Relaxed surfaces of Ti3ZnCu2Ga6 (I4/mmm)

Miller indices refer to the conventional cell with roughly a = 3.9 Å, c = 23.1 Å. A slab's termination, or an adsorbate's site, needn't be the most stable one. Unless it was free, the lattice is the bulk crystal's, which may come from another functional.

A (116) slab (8 Cu, 24 Ga, 12 Ti and 4 Zn atoms, net moment 1.9 μB), relaxed in RPBE:
48
Lattice="5.6672 0 0 0 14.412 0 0 0 21.7874" pbc="T T F"
Ga 1.463 3.991 7.24
Ga 4.204 3.991 7.24
Ga 1.374 8.646 7.234
Ga 4.294 8.646 7.234
Zn 2.834 11.018 7.244
Cu 0 6.277 7.338
Ga 1.491 13.441 7.265
Ga 4.176 13.441 7.265
Ti 2.834 1.436 7.633
Ti 2.834 6.304 7.586
Ti 0 11.122 7.708
Cu 0 1.976 7.773
Ti 0 14.208 9.422
Ti 0 4.711 9.597
Cu 2.834 4.478 9.696
Ga 1.418 7.035 9.692
Ga 4.25 7.035 9.692
Zn 0 9.386 9.734
Ti 2.834 9.451 9.812
Ga 1.453 11.883 9.844
Ga 4.214 11.883 9.844
Ga 1.484 2.237 9.873
Ga 4.184 2.237 9.873
Cu 2.834 14.23 9.875
Ga 1.35 0.476 11.915
Ga 4.317 0.476 11.915
Cu 0 2.894 11.912
Ga 1.38 5.241 11.943
Ga 4.287 5.241 11.943
Ti 0 7.673 11.975
Zn 2.834 7.738 12.053
Ga 1.416 10.089 12.095
Ga 4.251 10.089 12.095
Cu 0 12.646 12.091
Ti 2.834 12.413 12.19
Ti 2.834 2.916 12.365
Cu 2.834 0.736 14.014
Ti 2.834 6.002 14.08
Ti 0 1.277 14.154
Ti 0 10.821 14.201
Cu 2.834 10.847 14.45
Ga 1.343 3.683 14.522
Ga 4.325 3.683 14.522
Zn 0 6.107 14.543
Ga 1.37 13.133 14.548
Ga 4.297 13.133 14.548
Ga 1.46 8.478 14.554
Ga 4.207 8.478 14.554

A (116) slab with H added as an adsorbate (16 Cu, 48 Ga, 1 H, 24 Ti and 8 Zn atoms, net moment 3.7 μB), relaxed in RPBE with the first 48 atoms held:
97
Lattice="11.3344 0 0 0 14.412 0 0 0 21.7874" pbc="T T F"
Ga 1.463 3.991 5.99
Ga 4.204 3.991 5.99
Ga 7.131 3.991 5.99
Ga 9.871 3.991 5.99
Ga 1.374 8.646 5.984
Ga 4.294 8.646 5.984
Ga 7.041 8.646 5.984
Ga 9.961 8.646 5.984
Zn 2.834 11.018 5.994
Zn 8.501 11.018 5.994
Ga 1.491 13.441 6.015
Ga 4.176 13.441 6.015
Ga 7.158 13.441 6.015
Ga 9.843 13.441 6.015
Cu 0 6.277 6.088
Cu 5.667 6.277 6.088
Ti 2.834 6.304 6.336
Ti 8.501 6.304 6.336
Ti 2.834 1.436 6.383
Ti 8.501 1.436 6.383
Cu 0 1.976 6.523
Cu 5.667 1.976 6.523
Ti 0 11.122 6.458
Ti 5.667 11.122 6.458
Ti 0 14.208 8.172
Ti 5.667 14.208 8.172
Ti 0 4.711 8.347
Ti 5.667 4.711 8.347
Cu 2.834 4.478 8.446
Cu 8.501 4.478 8.446
Ga 1.418 7.035 8.442
Ga 4.25 7.035 8.442
Ga 7.085 7.035 8.442
Ga 9.917 7.035 8.442
Zn 0 9.386 8.484
Zn 5.667 9.386 8.484
Ga 1.484 2.237 8.623
Ga 4.184 2.237 8.623
Ga 7.151 2.237 8.623
Ga 9.851 2.237 8.623
Ti 2.834 9.451 8.562
Ti 8.501 9.451 8.562
Ga 1.453 11.883 8.594
Ga 4.214 11.883 8.594
Ga 7.12 11.883 8.594
Ga 9.881 11.883 8.594
Cu 2.834 14.23 8.625
Cu 8.501 14.23 8.625
Ga 1.355 0.478 10.669
Ga 4.318 0.472 10.676
Ga 7.018 0.47 10.664
Ga 9.987 0.474 10.659
Cu 5.669 2.893 10.657
Cu 11.332 2.892 10.658
Ga 1.38 5.241 10.694
Ga 4.297 5.249 10.704
Ga 7.055 5.246 10.691
Ga 9.956 5.24 10.693
Ti 5.662 7.69 10.735
Ti 11.331 7.673 10.729
Zn 2.822 7.738 10.79
Zn 8.495 7.741 10.8
Ga 1.418 10.085 10.848
Ga 4.237 10.091 10.834
Ga 7.073 10.099 10.846
Ga 9.919 10.087 10.847
Cu 5.681 12.638 10.801
Ti 2.832 12.409 10.931
Ti 8.509 12.411 10.94
Cu 0.008 12.65 10.851
Ti 2.837 2.925 11.091
Ti 8.501 2.91 11.139
Cu 8.499 0.704 12.751
Cu 2.827 0.773 12.773
Ti 2.834 6.01 12.838
Ti 8.512 6.002 12.828
Ti 5.691 1.308 12.905
Ti 11.326 1.282 12.901
Ti 0.012 10.825 12.949
Ti 5.632 10.769 12.964
Cu 8.488 10.833 13.202
Cu 2.808 10.939 13.241
Ga 4.338 13.183 13.211
Ga 1.353 3.678 13.26
Ga 4.316 3.676 13.265
Ga 7.023 3.684 13.281
Ga 10.007 3.7 13.272
Zn 5.72 6.049 13.341
Zn 0.008 6.109 13.293
Ga 4.254 8.301 13.284
Ga 1.454 8.487 13.314
Ga 7.145 8.463 13.307
Ga 9.886 8.482 13.301
Ga 7.015 13.105 13.27
Ga 9.962 13.122 13.303
Ga 1.369 13.167 13.308
H 4.155 10.107 14.01

A (116) slab with H added as an adsorbate (16 Cu, 48 Ga, 1 H, 24 Ti and 8 Zn atoms, net moment 3.1 μB), relaxed in RPBE with the first 48 atoms held:
97
Lattice="11.3344 0 0 0 14.412 0 0 0 21.7874" pbc="T T F"
Ga 1.463 3.991 5.99
Ga 4.204 3.991 5.99
Ga 7.131 3.991 5.99
Ga 9.871 3.991 5.99
Ga 1.374 8.646 5.984
Ga 4.294 8.646 5.984
Ga 7.041 8.646 5.984
Ga 9.961 8.646 5.984
Zn 2.834 11.018 5.994
Zn 8.501 11.018 5.994
Ga 1.491 13.441 6.015
Ga 4.176 13.441 6.015
Ga 7.158 13.441 6.015
Ga 9.843 13.441 6.015
Cu 0 6.277 6.088
Cu 5.667 6.277 6.088
Ti 2.834 6.304 6.336
Ti 8.501 6.304 6.336
Ti 2.834 1.436 6.383
Ti 8.501 1.436 6.383
Cu 0 1.976 6.523
Cu 5.667 1.976 6.523
Ti 0 11.122 6.458
Ti 5.667 11.122 6.458
Ti 0 14.208 8.172
Ti 5.667 14.208 8.172
Ti 0 4.711 8.347
Ti 5.667 4.711 8.347
Cu 2.834 4.478 8.446
Cu 8.501 4.478 8.446
Ga 1.418 7.035 8.442
Ga 4.25 7.035 8.442
Ga 7.085 7.035 8.442
Ga 9.917 7.035 8.442
Zn 0 9.386 8.484
Zn 5.667 9.386 8.484
Ga 1.484 2.237 8.623
Ga 4.184 2.237 8.623
Ga 7.151 2.237 8.623
Ga 9.851 2.237 8.623
Ti 2.834 9.451 8.562
Ti 8.501 9.451 8.562
Ga 1.453 11.883 8.594
Ga 4.214 11.883 8.594
Ga 7.12 11.883 8.594
Ga 9.881 11.883 8.594
Cu 2.834 14.23 8.625
Cu 8.501 14.23 8.625
Ga 1.328 0.441 10.617
Ga 4.331 0.503 10.632
Cu 0.012 2.902 10.644
Ga 7.029 0.488 10.696
Ga 10.002 0.487 10.741
Cu 5.612 2.906 10.665
Ga 1.395 5.237 10.694
Ga 4.262 5.214 10.698
Ga 7.029 5.252 10.711
Ga 9.966 5.256 10.708
Ti 0.002 7.684 10.718
Ti 5.666 7.675 10.717
Zn 2.835 7.73 10.791
Zn 8.502 7.753 10.8
Ga 1.422 10.093 10.844
Ga 4.252 10.09 10.846
Ga 7.083 10.091 10.831
Ga 9.915 10.083 10.833
Cu 11.332 12.605 10.784
Cu 5.679 12.653 10.836
Ti 8.488 2.944 11.015
Ti 2.847 12.431 10.954
Ti 8.511 12.403 10.953
Ti 2.735 2.881 11.453
Cu 2.88 0.5 12.691
Cu 8.479 0.885 12.818
Ti 2.84 6.03 12.85
Ti 8.502 6.043 12.825
Ti 5.64 1.321 12.902
Ti 0.205 1.45 12.904
Ti 5.694 10.822 12.941
Ti 11.302 10.826 12.93
H 2.105 1.957 13.096
Ga 9.921 3.662 13.249
Cu 2.835 10.815 13.21
Cu 8.5 10.887 13.179
Ga 10.028 13.29 13.174
Ga 7.094 3.665 13.272
Ga 4.459 3.817 13.318
Zn 5.695 6.159 13.298
Zn 11.267 6.244 13.307
Ga 1.464 8.525 13.295
Ga 4.216 8.498 13.295
Ga 7.117 8.483 13.308
Ga 9.854 8.521 13.327
Ga 4.343 13.048 13.325
Ga 1.331 13.062 13.262
Ga 7.064 13.195 13.284
Ga 1.198 3.996 13.419
